Relaxed point defects in Ag2GaAlO4 (P-3m1)

Each is one defect in a periodic cell, named by the atoms that it adds and removes. Nearby atoms may have rearranged, and its site needn't be the most stable one. Unless it was free, the lattice is the bulk crystal's, which may come from another functional.

One O vacancy (Ag24Al12Ga12O47, charge +2), loosely relaxed in r2SCAN:
95
Lattice="8.7933 5.0768 0 0 10.1537 0 0 0 12.3489" pbc="T T T"
Ga 4.429 2.558 0.011
Ga 2.96 5.102 0.011
Ga 5.868 5.086 0.034
Ga 1.466 7.581 0.01
Ga 4.36 7.636 0.012
Ga 8.791 10.146 0.034
Ga 2.92 10.16 0.032
Ga 5.828 10.178 0.012
Ga 7.323 12.657 0.011
O 2.875 1.722 1.02
O 1.459 4.172 1.023
O 4.403 4.24 1.043
O 7.375 4.269 1.024
O 2.928 6.772 1.046
O 5.912 6.798 1.023
O 1.413 9.344 1.021
O 4.384 9.317 1.04
O 7.33 9.252 1.021
O 8.791 11.839 1.042
O 5.859 11.851 1.046
Ag 2.906 1.7 3.132
Ag 1.456 4.202 3.13
Ag 4.401 4.236 3.146
Ag 7.349 4.255 3.13
Ag -0.001 6.765 3.146
Ag 2.928 6.766 3.15
Ag 5.885 6.78 3.133
Ag 8.792 6.771 3.078
Ag 1.448 9.326 3.133
Ag 4.39 9.312 3.147
Ag 7.331 9.285 3.133
Ag 5.863 11.853 3.15
O 1.459 4.229 5.22
O 4.397 4.232 5.231
O 7.326 4.238 5.22
O 2.93 6.769 5.235
O 5.866 6.766 5.225
O 1.467 9.313 5.225
O 4.396 9.308 5.235
O 7.332 9.307 5.225
O 2.927 11.842 5.223
O 5.862 11.847 5.235
O 8.792 11.845 5.232
O 0 1.692 5.264
Al 0 0.01 6.174
Al 1.457 2.533 6.173
Al 4.396 2.537 6.17
Al 2.93 5.078 6.17
Al 5.86 5.077 6.178
Al 1.466 7.617 6.171
Al 4.397 7.614 6.172
Al 7.336 7.611 6.174
Al 2.932 10.153 6.178
Al 5.863 10.154 6.172
Al 8.792 10.155 6.178
Al 7.326 12.693 6.171
O 0.001 3.396 7.125
O 2.925 3.383 7.094
O 5.864 3.386 7.114
O 1.466 5.921 7.114
O 4.396 5.924 7.116
O 7.318 5.917 7.125
O 2.929 8.46 7.116
O 5.867 8.458 7.098
O 1.475 10.995 7.126
O 4.397 11.002 7.115
O 7.326 11 7.116
O 8.792 13.544 7.095
Ag 1.459 0.85 9.229
Ag 2.954 3.401 9.171
Ag 1.469 5.912 9.22
Ag 4.403 5.935 9.221
Ag 7.333 5.928 9.231
Ag 2.917 8.464 9.22
Ag 5.835 8.477 9.174
Ag 8.791 8.455 9.23
Ag 4.387 11.012 9.22
Ag 7.322 10.99 9.221
Ag 5.874 13.543 9.22
Ag 8.792 13.511 9.172
O 3.01 3.435 11.277
O 5.901 3.407 11.345
O 1.468 5.882 11.345
O 4.43 5.953 11.345
O 2.889 8.48 11.343
O 5.78 8.511 11.278
O 4.36 11.03 11.344
O 7.321 10.959 11.345
O 8.79 13.448 11.277
O 1.393 0.89 11.397
O 7.399 5.968 11.402
O 8.79 8.38 11.402
Ga 1.601 2.619 12.202
Ga 7.187 7.698 12.206
Ga 8.792 15.075 12.203

One O vacancy (Ag24Al12Ga12O47, charge +1, atomic moments summing to 0.6 μB), loosely relaxed in r2SCAN:
95
Lattice="8.7933 5.0768 0 0 10.1537 0 0 0 12.3489" pbc="T T T"
Ga 4.412 2.552 0.003
Ga 2.948 5.089 0.004
Ga 5.864 5.082 0.027
Ga 1.463 7.598 0.003
Ga 4.377 7.629 0.006
Ga 2.926 10.158 0.025
Ga 5.842 10.167 0.005
Ga 8.791 10.152 0.027
Ga 7.327 12.674 0.004
O 2.904 1.71 1.025
O 1.462 4.203 1.026
O 4.399 4.236 1.036
O 7.351 4.25 1.027
O 2.928 6.771 1.031
O 5.885 6.786 1.026
O 1.438 9.324 1.025
O 4.389 9.313 1.035
O 7.326 9.283 1.026
O 8.791 11.844 1.035
O 5.86 11.851 1.031
Ag 8.791 6.772 2.924
Ag 2.908 1.696 3.135
Ag 1.455 4.209 3.136
Ag 4.398 4.233 3.141
Ag 7.342 4.253 3.136
Ag 2.929 6.768 3.14
Ag 5.883 6.775 3.137
Ag 1.452 9.326 3.135
Ag 4.393 9.31 3.142
Ag 7.334 9.29 3.137
Ag 8.792 11.845 3.141
Ag 5.862 11.851 3.14
O -0.001 1.693 5.214
O 1.463 4.235 5.231
O 4.397 4.233 5.235
O 7.323 4.232 5.232
O 2.93 6.77 5.236
O 5.859 6.767 5.234
O 1.469 9.307 5.233
O 4.395 9.309 5.238
O 7.328 9.312 5.234
O 2.933 11.844 5.232
O 5.861 11.847 5.236
O 8.792 11.846 5.236
Al -0.001 0.017 6.156
Al 1.451 2.531 6.156
Al 4.395 2.538 6.173
Al 2.928 5.078 6.173
Al 5.863 5.079 6.179
Al 1.466 7.617 6.173
Al 4.397 7.615 6.174
Al 7.341 7.608 6.158
Al 2.93 10.155 6.178
Al 5.863 10.154 6.174
Al 8.792 10.153 6.179
Al 7.326 12.694 6.173
O 0 3.388 7.118
O 2.925 3.383 7.101
O 5.861 3.386 7.118
O 1.464 5.924 7.118
O 4.395 5.923 7.119
O 7.325 5.922 7.118
O 2.931 8.461 7.119
O 5.867 8.459 7.104
O 1.468 10.999 7.116
O 4.397 11.001 7.119
O 7.327 11.002 7.119
O 8.792 13.545 7.102
Ag 1.458 0.851 9.229
Ag 2.939 3.391 9.189
Ag 5.867 3.39 9.221
Ag 1.464 5.917 9.221
Ag 4.4 5.93 9.222
Ag 7.333 5.929 9.231
Ag 2.924 8.465 9.221
Ag 5.852 8.468 9.192
Ag 8.791 8.455 9.231
Ag 4.39 11.006 9.221
Ag 7.324 10.996 9.222
Ag 8.792 13.529 9.189
O 2.967 3.41 11.295
O 5.883 3.4 11.335
O 1.464 5.899 11.335
O 4.417 5.939 11.335
O 2.908 8.475 11.334
O 5.823 8.485 11.297
O 4.374 11.016 11.334
O 7.325 10.977 11.335
O 8.791 13.498 11.295
O 1.408 0.88 11.386
O 7.382 5.959 11.389
O 8.791 8.399 11.388
Ga 1.551 2.59 12.279
Ga 7.24 7.668 12.283
Ga 8.792 15.133 12.279

One Ag vacancy (Ag23Al12Ga12O48, charge -1), relaxed in r2SCAN:
95
Lattice="8.7933 5.0768 0 0 10.1537 0 0 0 12.3489" pbc="T T T"
Ga -0.001 0.036 0.037
Ga 1.435 2.523 0.036
Ga 7.356 7.6 0.036
O 1.463 4.24 1.028
O 4.394 4.231 1.019
O 7.319 4.23 1.028
O 2.93 6.77 1.018
O 5.854 6.765 1.027
O 8.792 6.772 1.021
O 1.472 9.306 1.027
O 4.396 9.309 1.017
O 7.327 9.318 1.027
O 2.937 11.843 1.027
O 5.861 11.848 1.018
O 8.792 11.85 1.018
Ag 2.876 1.692 3.125
Ag 1.436 4.184 3.124
Ag 4.394 4.23 3.122
Ag 7.354 4.28 3.124
Ag -0.001 6.772 3.122
Ag 2.929 6.768 3.121
Ag 5.915 6.769 3.124
Ag 4.397 9.308 3.122
Ag 7.354 9.263 3.124
Ag 1.438 9.355 3.124
Ag 5.862 11.85 3.121
O 1.461 4.235 5.226
O 4.393 4.229 5.231
O 7.321 4.231 5.226
O 2.93 6.769 5.231
O 5.86 6.763 5.227
O 1.469 9.308 5.228
O 4.399 9.306 5.232
O 7.331 9.311 5.227
O 2.932 11.84 5.227
O 5.862 11.845 5.23
O 8.792 11.848 5.231
O 0 1.691 5.261
Al -0.001 0.037 6.137
Al 1.432 2.518 6.138
Al 7.361 7.595 6.138
Al 4.388 2.535 6.167
Al 2.924 5.071 6.167
Al 5.861 5.076 6.171
Al 1.462 7.623 6.167
Al 4.404 7.612 6.167
Al 5.868 10.148 6.167
Al 2.931 10.153 6.171
Al 8.792 10.153 6.171
Al 7.329 12.699 6.167
O -0.001 3.409 7.126
O 2.921 3.378 7.105
O 5.856 3.38 7.109
O 1.465 5.929 7.109
O 4.389 5.919 7.109
O 7.305 5.91 7.126
O 2.936 8.457 7.109
O 5.871 8.455 7.106
O 1.487 10.986 7.125
O 4.403 10.996 7.109
O 7.327 11.006 7.109
O 8.792 13.548 7.106
Ag 2.921 3.381 9.218
Ag 5.858 3.384 9.215
Ag 1.463 5.928 9.215
Ag 4.393 5.922 9.215
Ag 7.323 5.921 9.222
Ag 2.933 8.461 9.215
Ag 5.87 8.457 9.219
Ag 8.792 8.467 9.221
Ag 1.47 10.997 9.221
Ag 4.398 10.998 9.215
Ag 7.328 11.004 9.216
Ag 8.792 13.549 9.219
O 0 3.403 11.311
O 2.916 3.377 11.328
O 5.856 3.383 11.317
O 1.465 5.931 11.317
O 4.391 5.921 11.316
O 7.312 5.916 11.311
O -0.001 8.481 11.328
O 2.937 8.46 11.316
O 5.877 8.454 11.328
O 1.48 10.993 11.31
O 4.402 10.998 11.317
O 7.328 11.008 11.317
Ga 4.39 2.538 12.346
Ga -0.001 5.078 12.344
Ga 2.926 5.074 12.346
Ga 5.861 5.078 12.344
Ga 1.464 7.624 12.346
Ga 4.402 7.614 12.346
Ga 2.93 10.155 12.345
Ga 5.866 10.151 12.346
Ga 7.328 12.701 12.346

One Ga vacancy (Ag24Al12Ga11O48, charge -3), loosely relaxed in r2SCAN:
95
Lattice="8.7933 5.0768 0 0 10.1537 0 0 0 12.3489" pbc="T T T"
O 2.945 1.705 1.038
O 1.474 4.244 1.016
O 4.384 4.237 1.016
O 2.932 6.76 1.016
O 5.845 6.781 1.04
O 4.407 9.314 1.016
O 7.318 9.318 1.016
O 5.858 11.836 1.016
O 8.792 11.831 1.039
O -0.001 1.857 1.102
O 7.188 4.153 1.103
O 1.603 9.231 1.103
Ag 0.001 1.697 3.111
Ag 2.926 1.692 3.115
Ag 1.464 4.23 3.1
Ag 4.403 4.234 3.1
Ag 7.326 4.233 3.112
Ag -0.001 6.778 3.115
Ag 2.928 6.776 3.1
Ag 5.867 6.767 3.115
Ag 1.466 9.308 3.112
Ag 4.391 9.309 3.1
Ag 7.33 9.304 3.101
Ag 5.865 11.852 3.1
O 0 1.691 5.234
O 2.932 1.694 5.239
O 1.467 4.233 5.234
O 4.397 4.233 5.234
O 7.331 4.233 5.234
O 0 6.769 5.238
O 2.931 6.77 5.233
O 5.862 6.771 5.238
O 1.464 9.31 5.234
O 4.398 9.309 5.234
O 7.327 9.309 5.234
O 5.863 11.846 5.234
Al 0.001 0.001 6.172
Al 1.465 2.538 6.173
Al 4.397 2.54 6.173
Al 0 5.078 6.173
Al 2.932 5.078 6.173
Al 5.865 5.078 6.172
Al 1.465 7.618 6.173
Al 4.398 7.616 6.173
Al 7.329 7.615 6.173
Al 2.929 10.155 6.173
Al 5.863 10.155 6.173
Al 7.329 12.695 6.173
O 1.463 0.846 7.11
O 0.001 3.387 7.107
O 2.931 3.387 7.113
O 5.862 3.385 7.107
O 1.467 5.925 7.113
O 4.397 5.924 7.113
O 7.331 5.922 7.11
O 0.001 8.466 7.11
O 2.933 8.462 7.107
O 5.863 8.463 7.113
O 4.397 11 7.112
O 7.327 11.001 7.113
Ag 1.467 0.85 9.232
Ag 0.001 3.381 9.23
Ag 2.929 3.384 9.245
Ag 5.868 3.388 9.23
Ag 1.463 5.93 9.245
Ag 4.403 5.925 9.245
Ag 7.327 5.925 9.232
Ag -0.001 8.462 9.232
Ag 2.926 8.466 9.23
Ag 5.866 8.458 9.245
Ag 4.392 11.001 9.245
Ag 7.33 11.005 9.245
O 1.605 0.93 11.242
O 7.188 6.006 11.241
O 0 8.304 11.241
O 0.001 3.405 11.306
O 2.935 3.4 11.329
O 5.847 3.377 11.305
O 1.474 5.917 11.329
O 4.385 5.922 11.329
O 2.947 8.455 11.304
O 5.859 8.475 11.329
O 4.409 10.999 11.329
O 7.319 10.992 11.33
Ga 1.418 2.46 12.347
Ga 4.397 2.541 12.347
Ga 0 5.079 12.348
Ga 2.931 5.08 12.347
Ga 5.957 5.079 12.346
Ga 7.375 7.535 12.346
Ga 4.396 7.617 12.347
Ga 1.417 7.702 12.347
Ga 2.835 10.156 12.346
Ga 5.862 10.156 12.347
Ga 7.375 12.777 12.346

One Ga vacancy (Ag24Al12Ga11O48, charge -2, atomic moments summing to 1 μB), relaxed in r2SCAN:
95
Lattice="8.7933 5.0768 0 0 10.1537 0 0 0 12.3489" pbc="T T T"
Ga 1.425 2.472 0
Ga 1.422 7.698 0.012
Ga 2.84 10.151 0.014
O 2.944 1.708 1.041
O 1.477 4.24 1.02
O 4.395 4.236 1.016
O 2.935 6.758 1.02
O 5.851 6.776 1.036
O 4.411 9.314 1.021
O 7.322 9.311 1.016
O 5.861 11.838 1.019
O 8.787 11.831 1.039
O 0.003 1.836 1.096
O 7.213 4.163 1.09
O 1.597 9.233 1.11
Ag 2.926 1.692 3.119
Ag 1.465 4.23 3.105
Ag 4.4 4.236 3.1
Ag 7.313 4.225 3.102
Ag 0 6.773 3.118
Ag 2.928 6.778 3.105
Ag 5.865 6.77 3.113
Ag 8.791 6.787 3.105
Ag 1.464 9.308 3.12
Ag 4.389 9.309 3.106
Ag 7.327 9.304 3.101
Ag 5.862 11.849 3.103
O 0.002 1.691 5.225
O 2.93 1.694 5.239
O 1.468 4.233 5.231
O 4.396 4.232 5.228
O 7.331 4.233 5.223
O 0 6.772 5.238
O 2.93 6.772 5.234
O 5.862 6.772 5.233
O 1.461 9.312 5.238
O 4.396 9.311 5.235
O 7.328 9.311 5.229
O 5.862 11.847 5.23
Al 0.001 0.002 6.172
Al 1.465 2.539 6.173
Al 4.398 2.54 6.173
Al 0.001 5.079 6.173
Al 2.932 5.081 6.173
Al 5.865 5.08 6.169
Al 1.466 7.619 6.175
Al 4.397 7.617 6.173
Al 7.329 7.615 6.17
Al 2.93 10.155 6.176
Al 5.862 10.154 6.173
Al 7.33 12.696 6.172
O 1.463 0.848 7.122
O 0.001 3.385 7.107
O 2.933 3.388 7.115
O 5.865 3.387 7.107
O 1.466 5.924 7.116
O 4.399 5.923 7.111
O 7.333 5.922 7.107
O -0.001 8.467 7.119
O 2.932 8.463 7.113
O 5.865 8.463 7.111
O 4.398 11.003 7.117
O 7.327 11.001 7.114
Ag 1.48 0.857 9.243
Ag 0 3.383 9.228
Ag 2.931 3.386 9.241
Ag 5.868 3.39 9.226
Ag 1.467 5.931 9.244
Ag 4.404 5.925 9.239
Ag 7.328 5.927 9.224
Ag 0.002 8.45 9.238
Ag 2.928 8.465 9.233
Ag 5.865 8.457 9.239
Ag 4.393 10.999 9.245
Ag 7.329 11.005 9.24
O 7.194 6.001 11.234
O 8.789 13.399 11.248
O 1.58 0.917 11.255
O 0.005 3.403 11.307
O 2.931 3.396 11.325
O 1.47 5.923 11.329
O 4.381 5.92 11.324
O 2.941 8.458 11.311
O 5.857 8.477 11.325
O 4.398 10.997 11.329
O 7.316 10.993 11.325
O 5.847 13.526 11.304
Ga 4.396 2.54 12.347
Ga 0 5.079 12.347
Ga 2.932 5.082 12.347
Ga 5.952 5.083 12.33
Ga 7.369 7.536 12.333
Ga 4.397 7.616 12.347
Ga 5.86 10.151 12.347
Ga 7.368 12.762 12.344

One interstitial O atom (Ag24Al12Ga12O49, charge -2), loosely relaxed in r2SCAN:
97
Lattice="8.7933 5.0768 0 0 10.1537 0 0 0 12.3489" pbc="T T T"
Ga 4.385 2.536 0.022
Ga 2.929 5.08 0.011
Ga 8.792 5.081 0.016
Ga 4.404 7.613 0.024
Ga 5.86 10.157 0.011
Ga 8.791 10.169 0.022
O 7.297 4.22 0.938
O 8.79 6.805 0.938
O 1.489 9.296 0.939
O 2.916 1.69 1.023
O 1.465 4.244 1.034
O 4.385 4.231 1.033
O 2.936 6.765 1.034
O 5.872 6.766 1.024
O 4.404 9.309 1.035
O 7.324 9.322 1.033
O 5.852 11.843 1.034
O 8.79 11.864 1.024
Ag 2.862 1.654 3.139
Ag 6.978 4.03 3.068
Ag 5.927 6.732 3.137
Ag -0.001 6.847 3.139
Ag 8.79 7.181 3.07
Ag 1.828 9.096 3.075
Ag 4.295 4.182 3.152
Ag 1.479 4.339 3.153
Ag 3.027 6.698 3.154
Ag 4.504 9.263 3.154
Ag 7.319 9.423 3.152
Ag 5.773 11.781 3.152
O 0.01 10.153 3.474
Al 0.001 0 5.23
O 2.94 1.697 5.24
O 5.854 6.772 5.235
O 8.792 11.834 5.239
O 0.001 1.806 5.331
O 1.47 4.239 5.259
O 4.389 4.228 5.259
O 2.938 6.762 5.261
O 1.562 9.249 5.341
O 4.405 9.303 5.261
O 7.326 9.314 5.26
O 5.856 11.836 5.259
O 7.23 14.324 5.326
Al 0.001 5.082 6.189
Al 2.932 5.076 6.191
Al 4.403 7.61 6.189
Al 5.863 10.151 6.19
Al 4.391 12.687 6.188
Al 1.472 2.533 6.257
Al 5.866 5.081 6.254
Al 1.459 7.612 6.259
Al 7.325 7.608 6.255
Al 2.929 10.159 6.258
Al 7.335 12.688 6.255
O 2.946 3.409 7.131
O 1.482 5.898 7.132
O 4.372 5.92 7.131
O 5.851 8.481 7.132
O 4.425 10.996 7.131
O 7.312 10.973 7.131
O 1.642 0.948 7.2
O 0.002 3.436 7.169
O 7.157 6.019 7.194
O 2.979 8.432 7.173
O 8.792 13.33 7.201
O 5.818 13.509 7.167
Ag 1.463 0.848 9.219
Ag 2.927 3.386 9.23
Ag 5.845 3.376 9.238
Ag 1.464 5.929 9.23
Ag 4.399 5.923 9.229
Ag 7.33 5.923 9.216
Ag 2.947 8.453 9.242
Ag 5.864 8.46 9.23
Ag 8.792 8.482 9.24
Ag 4.392 10.998 9.23
Ag 7.325 11.003 9.229
Ag 8.791 13.54 9.22
O 1.468 0.852 11.298
O 2.925 3.391 11.335
O 5.823 3.365 11.315
O 1.468 5.929 11.336
O 4.395 5.922 11.334
O 7.322 5.928 11.297
O 2.968 8.443 11.316
O 5.864 8.467 11.335
O 8.792 8.51 11.316
O 4.395 10.998 11.335
O 7.322 11.005 11.335
O 8.792 13.538 11.298
Ga 1.457 2.543 12.328
Ga 5.862 5.074 12.326
Ga 1.468 7.624 12.329
Ga 7.332 7.62 12.327
Ga 2.927 10.151 12.33
Ga 7.322 12.701 12.327

One interstitial O atom (Ag24Al12Ga12O49, charge -1, atomic moments summing to 0.9 μB), loosely relaxed in r2SCAN:
97
Lattice="8.7933 5.0768 0 0 10.1537 0 0 0 12.3489" pbc="T T T"
Ga 0.005 5.073 0.026
Ga 2.938 5.069 0.017
Ga 4.41 7.6 0.018
Ga 5.867 10.141 0.017
Ga 4.397 12.678 0.024
O 0.011 1.697 0.976
O 1.474 4.226 1.042
O 4.401 4.221 1.038
O 0.007 6.771 1.03
O 2.941 6.757 1.031
O 5.883 6.75 1.019
O 1.484 9.291 0.96
O 4.405 9.295 1.03
O 7.333 9.297 1.039
O 2.926 11.828 1.024
O 5.863 11.83 1.042
O 7.323 14.364 0.98
Ag 0.063 2.057 3.096
Ag 4.328 4.218 3.148
Ag 5.915 6.739 3.127
Ag 0.004 6.793 3.141
Ag 1.64 9.202 3.086
Ag 4.425 9.269 3.149
Ag 7.301 9.382 3.149
Ag 2.912 11.83 3.134
Ag 7.058 14.152 3.103
Ag 1.503 4.342 3.153
Ag 2.984 6.765 3.151
Ag 5.786 11.769 3.155
O 8.616 5.196 3.755
O 2.943 1.711 5.237
O 5.852 6.782 5.228
O 8.789 11.835 5.244
O 0.03 1.918 5.261
O 4.37 4.232 5.259
O 1.48 4.279 5.263
O 2.947 6.767 5.266
O 1.569 9.248 5.271
O 4.41 9.307 5.265
O 7.317 9.345 5.259
O 5.833 11.823 5.266
O 7.171 14.259 5.271
Al 8.759 5.114 5.746
Al 4.384 2.536 6.194
Al 1.474 2.573 6.215
Al 0.001 5.1 6.195
Al 2.932 5.095 6.197
Al 5.849 5.068 6.193
Al 1.468 7.631 6.21
Al 4.404 7.617 6.188
Al 7.333 7.646 6.191
Al 2.924 10.153 6.203
Al 5.852 10.157 6.198
Al 7.312 12.678 6.224
O 7.339 5.927 7.022
O 1.478 0.877 7.072
O 2.926 3.401 7.139
O 1.472 5.942 7.142
O 4.41 5.923 7.135
O 5.873 8.461 7.133
O 4.384 10.996 7.141
O 7.314 11.004 7.144
O 8.783 13.505 7.091
O 0 3.45 7.17
O 5.813 3.365 7.172
O 2.968 8.449 7.162
Ag 7.357 5.906 9.143
Ag 0.002 3.404 9.243
Ag 2.926 3.381 9.24
Ag 1.47 5.931 9.239
Ag 4.412 5.917 9.235
Ag 0.002 8.467 9.177
Ag 2.949 8.451 9.236
Ag 5.874 8.451 9.234
Ag 1.457 10.992 9.166
Ag 4.39 10.992 9.237
Ag 7.327 11.004 9.243
Ag 5.846 13.526 9.245
O 0.009 3.402 11.324
O 2.937 3.379 11.338
O 1.473 5.91 11.337
O 4.403 5.907 11.333
O 7.333 5.912 11.279
O 0.004 8.442 11.288
O 2.963 8.435 11.315
O 5.873 8.453 11.333
O 1.479 10.995 11.281
O 4.407 10.989 11.335
O 7.331 10.989 11.342
O 5.846 13.512 11.326
Ga 1.469 2.526 12.331
Ga 5.875 5.063 12.331
Ga 1.474 7.609 12.332
Ga 7.341 7.601 12.329
Ga 0.007 10.144 12.328
Ga 2.935 10.139 12.328
Ga 7.334 12.686 12.338

One interstitial Ag atom (Ag25Al12Ga12O48, charge +1), loosely relaxed in r2SCAN:
97
Lattice="8.7933 5.0768 0 0 10.1537 0 0 0 12.3489" pbc="T T T"
O 2.956 1.709 1.01
O 1.463 4.214 1.026
O 4.409 4.237 1.03
O 7.344 4.243 1.024
O -0.001 6.756 1.028
O 2.926 6.754 1.028
O 5.847 6.779 1.025
O 8.76 6.79 0.995
O 1.465 9.276 1.002
O 4.38 9.317 1.028
O 7.311 9.316 1.025
O 5.872 11.859 1.03
Ag 1.416 0.846 2.51
Ag 1.462 4.08 3.118
Ag 7.468 4.315 3.117
Ag 4.596 4.35 3.119
Ag 2.93 6.514 3.119
Ag 5.626 6.874 3.116
Ag 4.266 9.382 3.12
Ag 7.109 9.452 3.118
Ag 8.774 11.612 3.117
Ag 6.065 11.978 3.12
Ag 3.468 12.148 3.236
Ag 8.209 7.131 3.266
Ag 1.491 8.657 3.251
O 1.468 4.216 5.218
O 4.414 4.237 5.217
O 7.346 4.242 5.217
O 0.006 6.757 5.216
O 2.93 6.756 5.219
O 5.855 6.781 5.219
O 4.386 9.316 5.219
O 7.317 9.313 5.221
O 5.876 11.859 5.219
O 8.792 6.775 5.28
O 1.471 9.3 5.275
O 2.946 11.853 5.27
Al 0.004 0.002 6.18
Al 1.47 2.54 6.18
Al 4.405 2.543 6.199
Al 0.001 5.077 6.171
Al 2.935 5.076 6.172
Al 5.867 5.082 6.17
Al 1.469 7.611 6.2
Al 4.398 7.615 6.172
Al 7.326 7.619 6.203
Al 2.936 10.155 6.18
Al 5.865 10.158 6.173
Al 7.335 12.694 6.171
O 2.94 3.402 7.114
O 5.87 3.389 7.102
O 1.468 5.92 7.104
O 4.4 5.923 7.104
O 7.314 5.92 7.115
O 2.947 8.449 7.115
O 5.861 8.465 7.105
O 8.792 8.48 7.116
O 1.473 11.001 7.121
O 4.418 10.998 7.115
O 7.331 11.003 7.104
O 8.786 13.528 7.114
Ag 1.467 0.847 9.217
Ag 2.936 3.394 9.214
Ag 5.867 3.389 9.214
Ag 1.465 5.92 9.214
Ag 4.397 5.924 9.215
Ag 7.317 5.924 9.212
Ag 2.937 8.454 9.214
Ag 5.858 8.465 9.215
Ag 8.789 8.471 9.213
Ag 4.406 11.002 9.215
Ag 7.328 11.002 9.215
Ag 8.789 13.531 9.212
O 1.468 0.848 11.321
O 2.939 3.393 11.313
O 5.869 3.39 11.32
O 1.464 5.914 11.32
O 4.394 5.922 11.323
O 7.313 5.929 11.307
O 2.932 8.45 11.312
O 5.851 8.468 11.319
O 8.782 8.472 11.309
O 4.406 11.006 11.314
O 7.326 11.003 11.323
O 8.791 13.526 11.309
Ga 4.409 2.548 12.326
Ga 1.462 2.558 12.299
Ga 2.931 5.075 12.342
Ga 5.863 5.081 12.341
Ga 8.776 5.07 12.292
Ga 1.464 7.599 12.325
Ga 4.391 7.616 12.341
Ga 7.31 7.626 12.323
Ga 2.945 10.145 12.303
Ga 5.859 10.158 12.342
Ga 8.789 10.151 12.342
Ga 7.33 12.695 12.342

One interstitial Ga atom (Ag24Al12Ga13O48, charge +3), loosely relaxed in r2SCAN:
97
Lattice="8.7933 5.0768 0 0 10.1537 0 0 0 12.3489" pbc="T T T"
O 0.058 1.657 1.035
O 2.861 1.655 1.043
O 1.462 4.192 0.992
O 4.393 4.214 1.029
O 7.357 4.252 0.993
O 0.011 6.778 1.029
O 2.91 6.779 1.033
O 5.872 6.779 1.028
O 4.361 9.327 0.995
O 7.324 9.292 1.027
O 1.461 9.387 1.042
O 5.844 11.857 1.033
Ga 1.453 0.852 2
Ag 1.465 4.17 3.099
Ag 4.481 4.288 3.12
Ag 7.377 4.26 3.099
Ag 2.942 6.654 3.124
Ag 5.761 6.813 3.123
Ag 4.351 9.333 3.103
Ag 7.237 9.369 3.123
Ag 8.781 11.737 3.12
Ag 5.955 11.894 3.124
Ag 1.474 8.96 3.247
Ag 3.241 12.014 3.246
Ag 8.469 6.956 3.253
O 1.467 4.215 5.196
O 4.404 4.226 5.204
O 0.007 6.766 5.205
O 2.929 6.765 5.205
O 5.864 6.774 5.208
O 4.388 9.313 5.2
O 7.325 9.304 5.208
O 5.865 11.85 5.205
O 7.342 14.391 5.197
O 0 1.693 5.267
O 1.47 9.304 5.265
O 2.937 11.844 5.263
Al 1.468 2.551 6.184
Al 0.002 5.075 6.155
Al 2.934 5.074 6.155
Al 5.865 5.077 6.156
Al 1.468 7.599 6.193
Al 4.399 7.614 6.158
Al 7.316 7.622 6.195
Al 2.946 10.145 6.186
Al 5.865 10.153 6.158
Al 4.413 12.699 6.193
Al 7.332 12.692 6.156
Al 8.784 15.223 6.185
O 2.939 3.393 7.096
O 1.468 5.912 7.09
O 4.398 5.921 7.086
O 7.319 5.921 7.098
O 2.94 8.449 7.099
O 5.856 8.465 7.095
O 8.791 8.471 7.097
O 1.469 10.998 7.097
O 4.412 11 7.098
O 7.331 11 7.086
O 5.873 13.542 7.091
O 8.79 13.528 7.096
Ag 1.464 0.845 9.181
Ag 2.948 3.389 9.186
Ag 5.878 3.394 9.195
Ag 1.464 5.904 9.195
Ag 4.394 5.922 9.201
Ag 7.312 5.936 9.186
Ag 0.003 8.444 9.186
Ag 2.925 8.444 9.188
Ag 5.844 8.471 9.197
Ag 8.774 8.468 9.185
Ag 4.408 11.012 9.188
Ag 7.326 11.001 9.201
O 1.465 0.846 11.306
O 2.976 3.375 11.302
O 5.899 3.408 11.309
O 1.463 5.878 11.309
O 4.392 5.923 11.327
O 7.308 5.969 11.3
O 0.029 8.427 11.301
O 2.897 8.426 11.304
O 5.819 8.486 11.31
O 8.742 8.454 11.299
O 4.409 11.046 11.304
O 7.325 11.002 11.327
Ga 1.461 2.618 12.152
Ga 8.722 5.039 12.154
Ga 2.997 10.115 12.16
Ga 4.452 2.572 12.301
Ga 2.938 5.079 12.346
Ga 5.853 5.086 12.345
Ga 1.462 7.549 12.3
Ga 4.39 7.606 12.346
Ga 7.266 7.649 12.3
Ga 5.866 10.163 12.346
Ga 8.78 10.156 12.345
Ga 7.329 12.684 12.345
